Relaxed point defects in LuSc2S6Ag3 (P31m)

Each is one defect in a periodic cell, named by the atoms that it adds and removes. Nearby atoms may have rearranged, and its site needn't be the most stable one. Unless it was free, the lattice is the bulk crystal's, which may come from another functional.

S in place of one Lu atom (Ag12Lu3S25Sc8, charge +1), loosely relaxed in r2SCAN:
48
Lattice="-6.6233 0 6.7496 -6.6233 0 -6.7496 0 -11.4719 0" pbc="T T T"
S -6.616 -0.001 -6.235
S -7.597 -9.784 -5.428
S -7.552 -5.754 -5.431
S -7.593 -1.674 -5.421
Ag -8.326 -5.695 -3.129
Ag -7.687 -9.795 -2.977
Ag -4.293 -7.319 -3
Ag -4.289 -4.171 -2.998
Ag -7.557 -1.497 -2.982
Ag -4.542 -0.01 -2.96
S -2.35 -0.009 -1.607
S -5.542 -9.494 -1.497
S -8.689 -7.692 -1.513
S -2.142 -7.746 -1.483
S -8.7 -3.782 -1.477
S -2.141 -3.732 -1.48
S -5.535 -2.007 -1.485
S -5.563 -5.744 -1.39
S -8.965 -0.001 -1.447
Sc -3.375 -9.64 -0.152
Sc -9.947 -9.453 -0.109
Sc -9.95 -2.01 -0.097
Sc -3.376 -1.842 -0.146
Lu -9.87 -5.755 -0.002
Lu -3.245 -5.741 0.02
Lu -6.668 -0.005 0.041
Sc -6.551 -7.664 0.109
Sc -6.554 -3.827 0.119
S -11.066 -7.71 1.342
S -11.057 -3.784 1.34
S -4.329 -0.004 1.325
S -11.299 -11.471 1.36
S -7.833 -9.527 1.365
S -4.311 -7.776 1.361
S -7.616 -5.744 1.41
S -4.307 -3.708 1.362
S -7.83 -1.96 1.372
Ag -4.912 -0.018 3.7
Ag -7.527 -9.814 3.773
Ag -4.3 -7.674 3.796
Ag -8.09 -5.736 3.796
Ag -4.283 -3.753 3.79
Ag -7.522 -1.672 3.776
S -5.442 -9.478 5.227
S -5.511 -5.732 5.182
S -5.451 -2.002 5.253
Sc -6.511 -7.621 6.606
Sc -6.523 -3.873 6.62

S in place of one Lu atom (Ag12Lu3S25Sc8, charge -1), loosely relaxed in r2SCAN:
48
Lattice="-6.6233 0 6.7496 -6.6233 0 -6.7496 0 -11.4719 0" pbc="T T T"
S -6.513 -0.144 -5.912
S -7.626 -5.555 -5.478
S -7.482 -1.924 -5.414
S -8.028 -8.995 -5.215
Ag -8.519 -5.827 -3.217
Ag -7.488 -9.943 -3.051
Ag -4.212 -4.324 -3.117
Ag -4.375 -7.435 -2.982
Ag -7.583 -1.69 -2.972
Ag -4.304 -0.087 -2.961
S -2.176 -3.675 -1.576
S -5.513 -9.505 -1.499
S -8.776 -7.711 -1.492
S -2.19 -7.683 -1.545
S -5.612 -5.695 -1.476
S -8.681 -3.847 -1.529
S -5.487 -1.957 -1.467
S -8.93 -0.004 -1.525
S -2.268 -11.39 -1.428
Sc -9.917 -2.038 -0.186
Sc -10.033 -9.529 -0.109
Lu -3.288 -5.687 -0.087
Sc -3.299 -1.777 -0.096
Lu -6.654 -11.459 -0.011
Sc -6.625 -7.654 -0.002
Sc -0.055 -7.629 0.027
Lu -9.922 -5.773 -0.029
Sc -3.288 -9.493 0.051
Sc -6.572 -3.807 0.072
S -7.854 -9.524 1.327
S -11.078 -7.723 1.346
S -4.51 -7.59 1.327
S -11.048 -3.787 1.267
S -4.336 -3.685 1.324
S -7.805 -1.944 1.342
S -4.355 -11.448 1.359
S -7.663 -5.725 1.354
S -11.116 -0.206 1.362
Ag -7.504 -9.926 3.72
Ag -4.305 -7.768 3.746
Ag -4.304 -3.917 3.746
Ag -4.858 -11.401 3.765
Ag -7.943 -5.715 3.774
Ag -7.591 -1.573 3.787
S -5.39 -2.056 5.105
S -5.533 -5.788 5.168
S -5.518 -9.446 5.284
Sc -6.513 -3.854 6.508

S in place of one Lu atom (Ag12Lu3S25Sc8, charge -3), loosely relaxed in r2SCAN:
48
Lattice="-6.6233 0 6.7496 -6.6233 0 -6.7496 0 -11.4719 0" pbc="T T T"
S -7.592 -5.733 -5.512
S -7.802 -9.387 -5.45
S -8.066 -2.526 -4.865
Ag -7.322 -9.992 -3.183
Ag -8.332 -5.784 -3.19
Ag -4.74 -0.04 -3.196
Ag -4.335 -7.38 -2.98
Ag -4.265 -4.088 -3.023
Ag -7.48 -1.622 -2.697
S -2.579 -11.386 -1.773
S -2.157 -7.675 -1.586
S -2.146 -3.677 -1.551
S -8.845 -11.349 -1.509
S -5.534 -9.447 -1.462
S -8.755 -7.61 -1.453
S -5.596 -5.685 -1.519
S -8.734 -3.802 -1.471
S -5.393 -1.925 -1.401
Sc -3.213 -9.568 -0.062
Lu -3.262 -5.691 -0.09
Sc -9.975 -1.791 -0.08
Lu -6.601 -11.434 0.045
Sc -9.966 -9.534 -0.001
Sc -6.62 -7.607 0.017
Lu -9.932 -5.694 0.028
Sc -6.616 -3.77 0.007
Sc -3.108 -1.775 0.029
S -0.698 -1.203 0.497
S -10.95 -11.413 1.197
S -4.431 -3.751 1.243
S -4.398 -7.648 1.265
S -11.059 -3.654 1.341
S -4.286 -11.406 1.381
S -7.727 -9.449 1.388
S -11.061 -7.668 1.364
S -7.642 -5.683 1.385
S -7.763 -1.923 1.353
Ag -4.306 -4.257 3.609
Ag -4.327 -7.319 3.683
Ag -4.849 -11.425 3.83
Ag -7.477 -9.904 3.844
Ag -7.882 -5.669 3.798
Ag -7.458 -1.46 3.825
S -5.227 -2.197 4.939
S -5.328 -9.269 5.088
S -5.578 -5.663 5.338
Sc -6.604 -7.733 6.703
Sc -6.623 -3.592 6.742

S in place of one Lu atom (Ag12Lu3S25Sc8, charge -2, atomic moments summing to 0.8 μB), loosely relaxed in r2SCAN:
48
Lattice="-6.6233 0 6.7496 -6.6233 0 -6.7496 0 -11.4719 0" pbc="T T T"
S -7.589 -5.705 -5.499
S -7.804 -9.392 -5.432
S -8.036 -2.45 -4.912
Ag -7.31 -10 -3.174
Ag -8.314 -5.789 -3.183
Ag -4.637 -0.066 -3.177
Ag -4.259 -4.121 -3.054
Ag -4.324 -7.373 -2.981
Ag -7.503 -1.647 -2.704
S -2.55 -11.402 -1.779
S -2.161 -7.692 -1.562
S -2.162 -3.687 -1.55
S -8.852 -11.351 -1.512
S -5.513 -9.455 -1.471
S -8.756 -7.617 -1.465
S -5.592 -5.681 -1.505
S -8.733 -3.781 -1.488
S -5.404 -1.911 -1.413
Lu -3.269 -5.699 -0.063
Sc -9.941 -1.798 -0.072
Sc -9.955 -9.518 -0.009
Sc -3.232 -9.534 -0.015
Sc -6.628 -7.596 0.012
Lu -9.937 -5.69 0.008
Sc -6.617 -3.778 0.016
Sc -3.146 -1.792 0.006
Lu -6.588 -11.418 0.053
S -0.676 -1.178 0.416
S -10.975 -11.413 1.21
S -4.425 -7.642 1.293
S -4.42 -3.74 1.261
S -11.063 -3.644 1.321
S -4.273 -11.415 1.376
S -7.737 -9.441 1.39
S -11.061 -7.668 1.36
S -7.655 -5.678 1.38
S -7.765 -1.925 1.361
Ag -4.339 -4.226 3.626
Ag -4.377 -7.38 3.722
Ag -4.784 -11.413 3.819
Ag -7.489 -9.853 3.84
Ag -7.924 -5.689 3.796
Ag -7.448 -1.488 3.82
S -5.241 -2.183 4.932
S -5.361 -9.324 5.145
S -5.585 -5.677 5.306
Sc -6.617 -7.728 6.732
Sc -6.616 -3.614 6.704

S in place of one Sc atom (Ag12Lu4S25Sc7, charge +1), loosely relaxed in r2SCAN:
48
Lattice="-6.6233 0 6.7496 -6.6233 0 -6.7496 0 -11.4719 0" pbc="T T T"
S -6.653 -7.658 -6.205
S -7.691 -2.009 -5.452
S -7.682 -9.325 -5.387
S -7.567 -5.909 -5.379
Ag -7.384 -1.554 -3.092
Ag -7.667 -9.751 -2.983
Ag -4.405 -7.465 -2.973
Ag -8.162 -5.817 -3.016
Ag -4.222 -4.211 -3.041
Ag -4.653 -0.035 -2.978
S -2.296 -7.708 -1.625
S -2.276 -11.455 -1.499
S -5.575 -9.52 -1.484
S -8.837 -7.731 -1.467
S -5.664 -5.733 -1.489
S -8.746 -3.762 -1.511
S -2.181 -3.765 -1.511
S -8.846 -0.055 -1.514
S -5.479 -1.977 -1.424
Sc -3.397 -9.489 -0.169
Sc -9.945 -9.687 -0.131
Lu -3.372 -5.78 -0.142
Lu -9.956 -5.686 -0.112
Sc -9.908 -1.93 0.024
Sc -3.28 -1.914 0.019
Sc -6.683 -7.646 0.09
Sc -6.609 -3.845 0.07
Lu -6.612 -0.017 0.081
S -4.24 -11.408 1.325
S -4.436 -7.706 1.332
S -11.099 -3.783 1.317
S -4.376 -3.807 1.343
S -10.991 -0.01 1.336
S -7.866 -9.498 1.368
S -11.318 -7.723 1.386
S -7.754 -5.745 1.373
S -7.763 -1.999 1.396
Ag -4.812 -11.379 3.666
Ag -4.24 -4.145 3.738
Ag -7.588 -9.674 3.793
Ag -4.454 -7.534 3.781
Ag -7.844 -5.759 3.821
Ag -7.609 -1.672 3.797
S -5.459 -9.556 5.231
S -5.559 -5.697 5.209
S -5.423 -1.961 5.187
Sc -6.551 -3.796 6.565
Lu -6.576 -0.032 6.63

S in place of one Sc atom (Ag12Lu4S25Sc7, charge -1), relaxed in r2SCAN:
48
Lattice="-6.6233 0 6.7496 -6.6233 0 -6.7496 0 -11.4719 0" pbc="T T T"
S -6.543 -7.791 -5.542
S -7.739 -1.821 -5.525
S -7.58 -9.621 -5.346
S -7.9 -5.289 -5.302
Ag -7.281 -1.411 -3.194
Ag -4.194 -4.431 -3.076
Ag -8.573 -5.728 -3.049
Ag -4.494 -0.048 -3.018
Ag -7.825 -9.793 -2.922
Ag -4.174 -7.606 -2.897
S -2.245 -11.411 -1.604
S -2.206 -3.726 -1.593
S -5.524 -9.537 -1.522
S -8.802 -7.729 -1.513
S -2.162 -7.646 -1.455
S -5.662 -5.754 -1.507
S -5.499 -1.977 -1.503
S -8.833 -0.141 -1.491
S -8.815 -3.773 -1.437
Sc -9.9 -9.699 -0.17
Sc -3.313 -9.465 -0.162
Lu -3.328 -5.69 -0.061
Sc -3.298 -1.86 -0.082
Sc -6.626 -7.653 0
Lu -9.984 -5.731 -0.041
Sc -6.648 -3.859 -0.01
Sc -0.052 -3.817 -0.029
Sc -9.915 -1.976 0.041
Lu -6.595 -0.039 0.033
S -4.237 -11.402 1.281
S -7.791 -9.517 1.322
S -4.411 -7.701 1.314
S -4.465 -3.682 1.288
S -10.987 -0.028 1.286
S -11.063 -7.926 1.441
S -7.714 -5.778 1.357
S -11.107 -3.792 1.362
S -7.75 -1.991 1.385
Ag -4.642 -4.223 3.624
Ag -4.88 -0.003 3.605
Ag -4.627 -7.455 3.736
Ag -7.579 -9.425 3.779
Ag -7.702 -5.771 3.813
Ag -7.566 -1.798 3.797
S -5.366 -9.569 5.124
S -5.395 -2.019 5.182
S -5.578 -5.724 5.331
Lu -6.514 -0.015 6.5

S in place of one Sc atom (Ag12Lu4S25Sc7, charge -3), loosely relaxed in r2SCAN:
48
Lattice="-6.6233 0 6.7496 -6.6233 0 -6.7496 0 -11.4719 0" pbc="T T T"
S -7.791 -1.933 -5.552
S -7.906 -9.644 -5.332
S -7.765 -5.6 -5.334
Ag -7.572 -1.342 -3.203
Ag -8.591 -5.641 -3.075
Ag -4.208 -4.415 -3.045
Ag -4.659 -0.046 -2.994
Ag -7.883 -9.743 -2.93
Ag -4.464 -7.553 -2.588
S -2.295 -11.392 -1.64
S -2.199 -3.807 -1.604
S -5.573 -2.012 -1.594
S -5.594 -9.568 -1.503
S -8.802 -7.676 -1.507
S -2.211 -7.685 -1.43
S -5.699 -5.706 -1.441
S -8.839 -3.735 -1.389
S -8.949 -0.087 -1.423
Sc -3.308 -1.877 -0.204
Lu -6.664 -0.062 -0.051
Sc -3.269 -9.53 0.017
Sc -10.053 -9.445 -0.033
Sc -6.66 -7.672 0.016
Lu -10.071 -5.815 -0.021
Lu -3.279 -5.745 -0.001
Sc -0.075 -3.939 -0.008
Sc -6.676 -3.834 0.016
Sc -9.998 -1.93 0.09
S -11.867 -7.759 0.443
S -4.445 -3.685 1.218
S -4.361 -0.064 1.201
S -11.04 -11.399 1.339
S -7.727 -9.578 1.321
S -7.686 -5.721 1.343
S -4.47 -7.684 1.353
S -11.143 -3.824 1.381
S -7.783 -1.976 1.404
S -10.38 -7.7 1.857
Ag -4.621 -0.519 3.539
Ag -4.2 -3.423 3.605
Ag -7.501 -9.167 3.74
Ag -4.945 -7.59 3.834
Ag -7.54 -6.075 3.779
Ag -7.619 -1.788 3.831
S -5.306 -9.905 4.854
S -5.387 -5.33 4.921
S -5.535 -1.964 5.397
Lu -6.677 -11.321 6.661

S in place of one Sc atom (Ag12Lu4S25Sc7, charge -2, atomic moments summing to 0.8 μB), loosely relaxed in r2SCAN:
48
Lattice="-6.6233 0 6.7496 -6.6233 0 -6.7496 0 -11.4719 0" pbc="T T T"
S -7.785 -1.931 -5.517
S -7.734 -5.668 -5.36
S -7.886 -9.583 -5.327
Ag -7.484 -1.329 -3.179
Ag -8.508 -5.606 -3.081
Ag -4.235 -4.358 -3.039
Ag -4.619 -0.05 -2.987
Ag -7.833 -9.741 -2.93
Ag -4.473 -7.553 -2.633
S -2.286 -11.395 -1.597
S -2.198 -3.807 -1.581
S -5.537 -2.014 -1.567
S -5.58 -9.573 -1.487
S -8.809 -7.674 -1.528
S -2.228 -7.694 -1.473
S -5.695 -5.707 -1.446
S -8.829 -3.715 -1.415
S -8.939 -0.086 -1.443
Sc -3.308 -1.886 -0.165
Sc -10.024 -9.479 -0.067
Lu -10.045 -5.777 -0.057
Lu -0.059 -11.308 -0.027
Sc -3.27 -9.521 0.027
Sc -6.664 -7.67 0.006
Lu -3.277 -5.764 -0.021
Sc -0.093 -3.93 0.038
Sc -6.679 -3.838 0.019
Lu -6.665 -0.077 -0.036
Sc -9.971 -1.921 0.1
S -11.906 -7.759 0.356
S -4.445 -3.716 1.248
S -4.359 -0.039 1.235
S -11.023 -11.397 1.342
S -7.748 -9.576 1.315
S -7.706 -5.728 1.344
S -4.474 -7.685 1.355
S -11.138 -3.806 1.37
S -7.778 -1.984 1.414
S -10.464 -7.708 1.796
Ag -4.674 -0.529 3.546
Ag -4.29 -3.429 3.63
Ag -7.519 -9.203 3.734
Ag -4.933 -7.602 3.825
Ag -7.552 -6.073 3.775
Ag -7.704 -1.805 3.839
S -5.314 -9.918 4.853
S -5.396 -5.346 4.934
S -5.527 -1.947 5.37

Ag in place of one S atom (Ag13Lu4S23Sc8, charge +1), loosely relaxed in r2SCAN:
48
Lattice="-6.6233 0 6.7496 -6.6233 0 -6.7496 0 -11.4719 0" pbc="T T T"
Sc -6.619 -7.652 -6.737
Sc -6.616 -3.816 -6.73
S -7.73 -9.549 -5.43
S -7.662 -5.734 -5.417
S -7.731 -1.923 -5.42
Ag -5.205 -0.022 -3.16
Ag -7.668 -9.697 -2.986
Ag -4.224 -7.353 -3.024
Ag -8.056 -5.742 -3.023
Ag -4.209 -4.134 -3.031
Ag -7.677 -1.777 -2.976
Ag -2.71 -0.007 -1.892
S -8.881 -11.469 -1.502
S -5.416 -9.51 -1.512
S -2.155 -7.765 -1.513
S -8.782 -7.719 -1.52
S -5.602 -5.732 -1.528
S -8.774 -3.753 -1.522
S -2.158 -3.7 -1.501
S -5.409 -1.967 -1.501
Lu -3.285 -5.739 -0.09
Lu -13.174 -0.003 -0.052
Sc -9.887 -9.549 0.01
Sc -6.632 -7.623 -0.025
Lu -9.943 -5.737 -0.033
Sc -6.635 -3.845 -0.006
Sc -9.891 -1.916 -0.005
Lu -6.592 -0.002 -0.023
Sc -3.338 -9.428 0.125
Sc -3.341 -2.044 0.142
S -10.948 -11.47 1.337
S -4.281 -11.467 1.312
S -7.72 -9.497 1.347
S -11.054 -7.709 1.332
S -7.671 -5.737 1.331
S -11.047 -3.76 1.327
S -7.734 -1.969 1.344
S -4.473 -7.632 1.372
S -4.475 -3.848 1.38
Ag -4.663 -11.466 3.724
Ag -7.425 -9.935 3.743
Ag -8.078 -5.726 3.746
Ag -7.411 -1.535 3.732
Ag -4.286 -7.349 3.778
Ag -4.273 -4.12 3.79
S -5.449 -1.988 5.25
S -5.445 -9.483 5.253
S -5.631 -5.734 5.257

Ag in place of one S atom (Ag13Lu4S23Sc8, charge +3), loosely relaxed in r2SCAN:
48
Lattice="-6.6233 0 6.7496 -6.6233 0 -6.7496 0 -11.4719 0" pbc="T T T"
Sc -6.716 -7.635 -6.615
Sc -6.71 -3.837 -6.606
Lu -6.526 0.001 -6.326
S -7.908 -9.513 -5.311
S -7.773 -5.734 -5.316
S -7.907 -1.96 -5.312
Ag -4.019 -7.3 -3.042
Ag -4.055 -4.164 -3.026
Ag -5.128 -0.002 -2.986
Ag -7.649 -9.626 -2.887
Ag -7.843 -5.728 -2.895
Ag -7.653 -1.828 -2.89
S -5.607 -5.74 -1.558
S -5.453 -9.463 -1.502
S -8.911 -7.702 -1.518
S -8.907 -3.766 -1.521
S -5.453 -2.008 -1.499
S -8.969 -0.001 -1.475
S -2.214 -7.786 -1.391
S -2.217 -3.678 -1.393
Sc -6.708 -7.557 -0.095
Sc -6.709 -3.913 -0.097
Lu -6.616 0 -0.116
Sc -9.955 -9.503 -0.016
Lu -10.037 -5.735 0.047
Lu -3.342 -5.735 -0.044
Sc -9.956 -1.971 -0.013
Sc -3.503 -9.326 0.229
Sc -3.507 -2.14 0.235
S -4.351 -11.468 1.28
S -7.751 -9.479 1.291
S -7.723 -5.736 1.349
S -7.758 -1.993 1.294
S -11.126 -7.737 1.39
S -4.617 -7.566 1.439
S -4.615 -3.907 1.434
S -11.122 -3.733 1.396
S -10.859 0.001 1.511
Ag -8.58 -11.465 2.761
Ag -6.619 -9.409 3.365
Ag -6.71 -2.121 3.407
Ag -4.458 -0.058 3.722
Ag -4.444 -7.352 3.846
Ag -8.009 -5.726 3.788
Ag -4.443 -4.09 3.847
S -5.732 -5.732 5.333
S -5.598 -9.614 5.481
S -5.6 -1.854 5.479

Ag in place of one S atom (Ag13Lu4S23Sc8, charge -1), relaxed in r2SCAN:
48
Lattice="-6.6233 0 6.7496 -6.6233 0 -6.7496 0 -11.4719 0" pbc="T T T"
Sc -6.625 -7.665 -6.713
Sc -6.634 -3.805 -6.712
S -7.736 -9.585 -5.453
S -7.674 -5.74 -5.405
S -7.738 -1.89 -5.443
Ag -8.223 -5.731 -3.053
Ag -5.012 -0.009 -3.099
Ag -7.606 -9.778 -3.018
Ag -4.168 -7.289 -3.001
Ag -4.198 -4.123 -2.984
Ag -7.603 -1.688 -3.014
Ag -2.533 -0.009 -1.759
S -5.479 -9.496 -1.523
S -2.162 -7.779 -1.482
S -8.79 -7.704 -1.512
S -5.611 -5.744 -1.523
S -8.787 -3.771 -1.502
S -2.157 -3.688 -1.481
S -5.477 -1.994 -1.51
S -8.919 -0.007 -1.516
Lu -3.303 -5.735 -0.08
Lu -6.636 -0.003 -0.05
Sc -9.94 -9.549 0.019
Sc -6.627 -7.639 -0.013
Lu -9.946 -5.741 -0.019
Sc -6.627 -3.843 0.002
Sc -9.942 -1.93 0.033
Sc -3.37 -9.548 0.112
Sc -3.377 -1.932 0.123
S -7.747 -9.478 1.28
S -7.751 -2.006 1.293
S -11.017 0 1.31
S -11.067 -7.698 1.379
S -4.473 -7.64 1.358
S -7.676 -5.741 1.354
S -11.069 -3.789 1.378
S -4.469 -3.847 1.369
S -4.405 -0.001 1.388
Ag -7.265 -10.119 3.622
Ag -7.247 -1.355 3.623
Ag -4.273 -7.289 3.746
Ag -8.098 -5.725 3.776
Ag -4.291 -4.128 3.767
Ag -4.667 0 3.807
S -5.392 -9.364 5.265
S -5.643 -5.737 5.289
S -5.398 -2.109 5.278
Lu -6.596 -0.002 6.516

Ag in place of one S atom (Ag13Lu4S23Sc8, charge +2, atomic moments summing to 0.6 μB), relaxed in r2SCAN:
48
Lattice="-6.6233 0 6.7496 -6.6233 0 -6.7496 0 -11.4719 0" pbc="T T T"
Sc -6.637 -7.642 -6.713
Sc -6.633 -3.821 -6.711
S -7.754 -9.556 -5.417
S -7.681 -5.728 -5.406
S -7.759 -1.913 -5.412
Ag -5.296 -0.003 -3.189
Ag -7.647 -9.632 -2.964
Ag -4.214 -7.348 -3.031
Ag -8.058 -5.749 -3.013
Ag -4.208 -4.162 -3.041
Ag -7.65 -1.833 -2.96
Ag -2.714 -0.018 -2.162
S -8.879 -11.469 -1.528
S -5.385 -9.512 -1.524
S -2.17 -7.792 -1.499
S -8.791 -7.713 -1.519
S -5.608 -5.733 -1.526
S -8.784 -3.758 -1.523
S -2.175 -3.67 -1.496
S -5.379 -1.956 -1.519
Lu -3.292 -5.74 -0.089
Lu -6.583 -0.003 -0.056
Sc -9.884 -9.54 -0.019
Sc -6.646 -7.604 -0.019
Lu -9.971 -5.735 -0.011
Sc -6.643 -3.858 -0.021
Sc -9.885 -1.926 -0.029
Lu -13.1 -0.003 0.078
Sc -3.373 -9.395 0.164
Sc -3.378 -2.07 0.177
S -4.286 -11.464 1.297
S -7.736 -9.51 1.322
S -11.064 -7.726 1.33
S -7.679 -5.73 1.342
S -11.058 -3.739 1.327
S -7.745 -1.958 1.318
S -10.87 -11.468 1.389
S -4.503 -7.61 1.399
S -4.5 -3.865 1.4
Ag -7.286 -9.835 3.665
Ag -7.285 -1.664 3.658
Ag -4.557 -0.001 3.732
Ag -4.321 -7.377 3.819
Ag -8.071 -5.738 3.78
Ag -4.306 -4.093 3.821
S -5.487 -9.522 5.295
S -5.649 -5.731 5.268
S -5.487 -1.946 5.291

Ag in place of one Lu atom (Ag13Lu3S24Sc8, charge -2), loosely relaxed in r2SCAN:
48
Lattice="-6.6233 0 6.7496 -6.6233 0 -6.7496 0 -11.4719 0" pbc="T T T"
S -7.616 -5.734 -5.48
Ag -6.626 -0.005 -5.491
S -7.855 -9.322 -5.393
S -7.863 -2.152 -5.389
Ag -8.418 -5.732 -3.183
Ag -7.479 -9.885 -3.062
Ag -4.265 -4.175 -3.066
Ag -7.476 -1.604 -3.057
Ag -4.299 -7.355 -3.042
Ag -4.485 -0.004 -2.992
S -8.902 -11.47 -1.565
S -2.182 -7.736 -1.566
S -2.184 -3.732 -1.568
S -2.351 -11.471 -1.524
S -5.509 -9.48 -1.497
S -8.741 -7.685 -1.513
S -5.597 -5.731 -1.501
S -8.745 -3.786 -1.511
S -5.508 -1.992 -1.493
Sc -9.97 -9.574 -0.066
Lu -9.932 -5.74 -0.072
Lu -3.289 -5.741 -0.065
Sc -9.975 -1.888 -0.071
Sc -3.28 -9.599 -0.036
Sc -6.609 -7.642 0.016
Sc -6.607 -3.819 0.02
Sc -3.287 -1.869 -0.036
Lu -6.655 -0.005 -0.029
S -10.794 -11.467 1.328
S -4.359 -11.468 1.342
S -7.751 -9.487 1.339
S -11.069 -7.716 1.308
S -4.427 -7.683 1.308
S -11.066 -3.754 1.298
S -4.423 -3.795 1.306
S -7.761 -1.984 1.343
S -7.679 -5.732 1.351
Ag -4.32 -7.558 3.741
Ag -4.325 -3.883 3.745
Ag -4.84 -11.466 3.765
Ag -7.538 -9.905 3.767
Ag -8.004 -5.735 3.761
Ag -7.545 -1.564 3.765
S -5.42 -9.418 5.169
S -5.586 -5.733 5.212
S -5.431 -2.041 5.178
Sc -6.608 -7.693 6.67
Sc -6.612 -3.776 6.673

Ag in place of one Lu atom (Ag13Lu3S24Sc8, charge -1, atomic moments summing to 0.8 μB), loosely relaxed in r2SCAN:
48
Lattice="-6.6233 0 6.7496 -6.6233 0 -6.7496 0 -11.4719 0" pbc="T T T"
S -7.62 -5.744 -5.472
Ag -6.559 -0.087 -5.509
S -7.813 -9.393 -5.437
S -7.888 -2.153 -5.386
Ag -8.429 -5.721 -3.183
Ag -7.501 -9.869 -3.074
Ag -4.258 -4.19 -3.069
Ag -7.503 -1.61 -3.053
Ag -4.302 -7.364 -3.04
Ag -4.521 -0.046 -3.034
S -8.894 -11.46 -1.551
S -2.185 -7.734 -1.563
S -2.189 -3.732 -1.561
S -2.42 -0.008 -1.617
S -5.504 -9.496 -1.505
S -8.727 -7.667 -1.528
S -5.598 -5.725 -1.496
S -8.748 -3.776 -1.52
S -5.513 -1.967 -1.497
Sc -9.937 -9.513 -0.101
Lu -9.93 -5.73 -0.06
Lu -3.293 -5.737 -0.066
Sc -9.951 -1.896 -0.069
Lu -6.648 -11.466 -0.008
Sc -3.285 -9.577 -0.016
Sc -6.601 -7.637 0.018
Sc -6.618 -3.826 0.02
Sc -3.32 -1.899 -0.024
S -4.341 -11.468 1.34
S -10.755 -11.429 1.328
S -11.068 -7.705 1.3
S -4.419 -7.684 1.323
S -7.674 -5.727 1.349
S -4.441 -3.797 1.319
S -11.071 -3.737 1.301
S -7.754 -9.48 1.351
S -7.767 -1.971 1.357
Ag -4.814 -11.46 3.748
Ag -7.54 -9.882 3.794
Ag -4.355 -7.586 3.769
Ag -7.991 -5.735 3.763
Ag -4.332 -3.85 3.759
Ag -7.514 -1.578 3.792
S -5.43 -9.453 5.188
S -5.574 -5.724 5.201
S -5.437 -2.017 5.191
Sc -6.609 -7.687 6.668
Sc -6.626 -3.79 6.695

Ag in place of one Sc atom (Ag13Lu4S24Sc7, charge -2), relaxed in r2SCAN:
48
Lattice="-6.6233 0 6.7496 -6.6233 0 -6.7496 0 -11.4719 0" pbc="T T T"
Ag -6.697 -7.617 -5.669
S -7.732 -1.933 -5.489
S -7.883 -9.749 -5.333
S -7.791 -5.45 -5.318
Ag -4.187 -4.291 -3.065
Ag -7.565 -1.655 -3.079
Ag -7.588 -9.886 -2.95
Ag -4.06 -7.38 -3.014
Ag -8.435 -5.714 -3.018
Ag -4.795 -0.002 -3.037
S -2.283 -11.46 -1.589
S -2.161 -3.752 -1.58
S -5.489 -9.495 -1.506
S -8.763 -7.724 -1.531
S -2.17 -7.7 -1.469
S -5.623 -5.746 -1.515
S -8.778 -3.706 -1.487
S -5.475 -1.996 -1.548
S -8.893 -0.061 -1.478
Lu -9.956 -5.742 -0.062
Lu -3.282 -5.749 -0.08
Sc -3.279 -1.901 -0.069
Sc -9.941 -9.546 -0.041
Sc -3.268 -9.546 -0.034
Sc -6.609 -7.649 0.006
Sc -6.61 -3.841 -0.031
Sc -9.924 -1.909 0.019
Lu -6.613 -0.018 -0.049
S -10.974 -11.457 1.326
S -7.723 -9.528 1.327
S -4.413 -7.695 1.333
S -7.655 -5.727 1.327
S -11.071 -3.772 1.332
S -4.423 -3.737 1.272
S -7.742 -1.986 1.348
S -4.338 -0.038 1.28
S -10.869 -7.716 1.367
Ag -4.82 -11.429 3.637
Ag -4.453 -4.082 3.657
Ag -7.501 -1.618 3.732
Ag -7.618 -9.54 3.789
Ag -4.487 -7.534 3.787
Ag -7.754 -5.819 3.786
S -5.407 -9.573 5.175
S -5.531 -5.669 5.219
S -5.439 -1.975 5.242
Lu -6.602 -11.425 6.64
Sc -6.62 -3.838 6.698

Ag in place of one Sc atom (Ag13Lu4S24Sc7, charge -1, atomic moments summing to 0.8 μB), relaxed in r2SCAN:
48
Lattice="-6.6233 0 6.7496 -6.6233 0 -6.7496 0 -11.4719 0" pbc="T T T"
Ag -6.924 -7.633 -5.733
S -7.723 -1.936 -5.499
S -7.846 -9.807 -5.325
S -7.714 -5.401 -5.32
Ag -4.183 -4.33 -3.089
Ag -7.538 -1.67 -3.081
Ag -4.094 -7.463 -3.015
Ag -8.394 -5.739 -3.034
Ag -4.742 -0.019 -3.026
Ag -7.549 -9.915 -2.947
S -2.284 -11.45 -1.593
S -2.17 -3.745 -1.59
S -5.493 -9.482 -1.5
S -8.768 -7.718 -1.51
S -2.158 -7.697 -1.472
S -5.604 -5.743 -1.503
S -8.768 -3.727 -1.489
S -5.482 -1.978 -1.523
S -8.886 -0.039 -1.482
Sc -3.283 -9.544 -0.055
Lu -9.96 -5.735 -0.057
Lu -3.281 -5.722 -0.071
Sc -3.277 -1.895 -0.065
Sc -9.96 -9.565 -0.04
Sc -6.609 -7.629 0.029
Sc -6.597 -3.837 -0.014
Sc -9.899 -1.906 0.021
Lu -6.618 -0.011 -0.019
S -10.978 -11.461 1.322
S -7.761 -9.497 1.339
S -4.393 -7.693 1.337
S -7.675 -5.723 1.343
S -11.071 -3.753 1.318
S -4.402 -3.732 1.292
S -4.313 -0.013 1.294
S -11.052 -7.707 1.372
S -7.73 -1.986 1.36
Ag -4.854 -11.379 3.637
Ag -4.418 -4.09 3.681
Ag -7.568 -9.59 3.781
Ag -4.429 -7.52 3.796
Ag -7.757 -5.788 3.797
Ag -7.561 -1.683 3.763
S -5.421 -9.538 5.2
S -5.539 -5.676 5.22
S -5.401 -1.96 5.186
Lu -6.579 -11.47 6.595
Sc -6.583 -3.785 6.624
